Relaxed structures from a DFT study of a vacancy of Zr in HfZrO4 (Pc)

They can include metastable forms and reference structures, such as a clean host or a free molecule. Learned potentials proposed many of the starting structures, and made any amorphous part.

A periodic cell (Hf24O96Zr23, charge -4), relaxed in r2SCAN:
143
Lattice="-5.2808 -10.1022 5.078 -5.2348 5.0511 -10.1561 5.2962 -5.0511 -10.1561" pbc="T T T"
Zr -0.115 -1.191 -17.759
O -1.324 -4.892 -16.548
O -1.364 0.194 -16.49
O -3.276 -2.882 -15.892
O -0.663 -2.19 -15.92
Hf -2.352 -6.221 -15.17
Hf 0.209 -3.935 -15.172
Hf -2.395 -1.192 -15.219
O -1.35 -4.675 -14.084
O -3.867 -5.302 -13.962
O -3.803 -0.184 -13.984
O -1.161 0.208 -13.969
O -1.993 -7.314 -13.529
O -4.609 -7.979 -13.379
O -4.533 -2.898 -13.407
O 0.708 -2.856 -13.404
O -1.938 -2.094 -13.344
Zr -2.73 -8.885 -12.7
Zr -5.389 -6.238 -12.701
Zr -2.703 -3.926 -12.71
Zr 2.496 -3.911 -12.679
Zr -0.125 -1.188 -12.673
Zr -2.745 1.176 -12.706
O -4.02 -10.289 -11.401
O -1.357 -9.89 -11.401
O -4.02 -5.229 -11.433
O 1.411 -5.193 -11.378
O 3.968 -4.831 -11.426
O -4 -0.186 -11.439
O -1.379 0.21 -11.403
O -1.428 -4.766 -11.337
O -3.307 -7.893 -10.86
O 1.909 -2.8 -10.878
O -5.96 -2.196 -10.882
O -3.32 2.191 -10.881
O -5.946 -7.233 -10.841
O -3.341 -2.836 -10.837
O -0.673 -2.17 -10.836
O -0.674 -7.197 -10.375
Hf -2.43 -11.275 -10.15
Hf -5.042 -8.921 -10.158
Hf -2.371 -6.191 -10.165
Hf 2.812 -6.195 -10.201
Hf 0.2 -3.974 -10.243
Hf -5.046 -3.874 -10.172
Hf -2.419 -1.188 -10.163
Hf -5.071 1.172 -10.19
Hf 0.214 -8.898 -10.112
O -3.812 -10.28 -8.884
O -1.193 -9.894 -8.861
O 1.417 -5.279 -8.88
O -3.821 -5.239 -8.898
O -6.43 -4.861 -8.895
O 4.051 -4.867 -8.9
O -1.192 -4.823 -8.853
O -3.823 -0.182 -8.92
O -6.452 0.196 -8.923
O -1.186 0.183 -8.88
O -7.183 -2.169 -8.383
O -4.569 2.171 -8.364
O -1.918 -12.263 -8.338
O -4.573 -7.938 -8.318
O -7.186 -7.212 -8.329
O 3.327 -7.208 -8.299
O -4.551 -2.89 -8.348
O 0.706 -2.905 -8.337
O -1.938 -2.148 -8.317
O 0.7 -8.011 -8.196
O -2.022 -7.134 -8.135
Zr -0.136 -11.282 -7.603
Zr -2.778 -8.909 -7.588
Zr 2.513 -8.932 -7.597
Zr -0.16 -6.259 -7.642
Zr -5.389 -6.207 -7.608
Zr -2.771 -3.877 -7.619
Zr 2.473 -3.889 -7.628
Zr -8.017 -3.841 -7.598
Zr -5.403 -1.177 -7.644
Zr -0.136 -1.213 -7.62
Zr -2.788 1.182 -7.609
O -4.029 -0.203 -6.374
O -4.036 -10.261 -6.328
O 1.246 -10.286 -6.329
O -1.398 -9.91 -6.32
O -9.266 -5.25 -6.331
O 1.239 -5.257 -6.343
O -4.015 -5.227 -6.332
O -6.675 -4.888 -6.349
O -1.376 -4.85 -6.33
O -1.394 0.201 -6.329
O -5.985 -2.223 -5.861
O -0.71 -12.279 -5.76
O -5.96 -7.243 -5.78
O 1.942 -2.872 -5.784
O -8.639 -2.844 -5.822
O -3.312 -2.849 -5.804
O -0.675 -2.188 -5.787
O -3.346 2.229 -5.836
O -3.338 -7.93 -5.719
O -0.677 -7.231 -5.735
Hf 0.2 -13.981 -5.079
Hf -2.459 -11.279 -5.073
Hf -5.093 -8.926 -5.057
Hf 0.203 -8.937 -5.066
Hf -7.706 -6.221 -5.078
Hf -2.435 -6.221 -5.088
Hf 0.185 -3.893 -5.09
Hf -2.445 -1.157 -5.061
Hf -5.05 -3.812 -5.003
O -3.686 -0.016 -3.935
O -3.842 -10.304 -3.804
O -1.218 -9.901 -3.802
O -3.828 -5.351 -3.812
O -9.101 -5.245 -3.816
O -6.459 -4.906 -3.823
O -1.202 -4.86 -3.823
O -1.12 0.175 -3.81
O -7.201 -7.236 -3.263
O -4.492 -2.99 -3.303
O 0.712 -2.887 -3.272
O -1.964 -12.264 -3.244
O -4.593 -7.972 -3.213
O -1.936 -7.226 -3.247
O -1.907 -2.139 -3.249
Zr -0.153 -6.239 -2.552
Zr -2.788 -8.923 -2.538
Zr -5.405 -6.223 -2.538
Zr -2.865 -3.813 -2.548
Zr -0.122 -1.178 -2.539
O -4.039 -10.303 -1.252
O -1.416 -9.92 -1.256
O -4.026 -5.257 -1.262
O -1.379 -4.869 -1.273
O -3.344 -7.915 -0.71
O -5.979 -7.232 -0.694
O -0.717 -2.179 -0.715
O -3.316 -2.908 -0.63
Hf -2.453 -11.28 0.005
Hf -5.085 -8.924 -0.002
Hf -2.459 -6.2 -0.033
O -3.807 -10.275 1.272
O -3.84 -5.261 1.274
O -4.586 -7.928 1.814
